Relaxed point defects in YScGa3 (Cmcm)

Each is one defect in a periodic cell, named by the atoms that it adds and removes. Nearby atoms may have rearranged, and its site needn't be the most stable one. Unless it was free, the lattice is the bulk crystal's, which may come from another functional.

One interstitial H atom (Ga24HSc8Y8), relaxed in r2SCAN with the lattice free:
41
Lattice="8.1514 0 0 4.0756 0 8.1292 -14.2649 -12.3885 -12.1937" pbc="T T T"
Ga -12.228 -11.731 -9.157
Ga -8.146 -11.734 -9.143
Ga -8.139 -9.304 -9.135
Ga -4.082 -9.301 -9.136
Y -10.184 -10.497 -7.118
Y -6.111 -10.497 -7.131
Ga -8.148 -7.851 -7.124
Ga -4.072 -7.851 -7.124
Ga -8.149 -11.734 -5.105
Ga -4.067 -11.731 -5.091
Ga -8.156 -9.304 -5.113
Ga -4.062 -9.301 -5.112
Sc -6.109 -7.291 -5.099
Sc -2.034 -7.233 -4.929
Y -6.11 -10.508 -3.06
Y -2.034 -10.495 -3.06
Ga -4.186 -7.941 -3.06
Ga 0.118 -7.941 -3.06
H -2.034 -6.147 -3.06
Sc -3.957 -5.074 -3.06
Sc -0.111 -5.074 -3.059
Sc -2.034 -7.233 -1.191
Sc 2.041 -7.291 -1.02
Ga 2.041 -4.473 -1.036
Ga -2.035 -4.401 -0.98
Y 0.003 -1.819 -1.03
Y 4.081 -1.817 -1.031
Sc 0.004 -5.034 1.005
Sc 4.079 -5.034 1.005
Ga 2.04 -3.002 0.973
Ga 6.119 -3.002 1.037
Ga 2.048 -0.577 1.001
Ga 6.111 -0.577 1.009
Ga 6.118 -4.473 3.046
Ga 2.042 -4.401 2.99
Y 4.078 -1.817 3.041
Y 8.156 -1.819 3.04
Ga 6.117 -3.066 5.069
Ga 2.042 -2.989 5.07
Ga 6.117 -0.617 5.069
Ga 10.193 -0.579 5.069
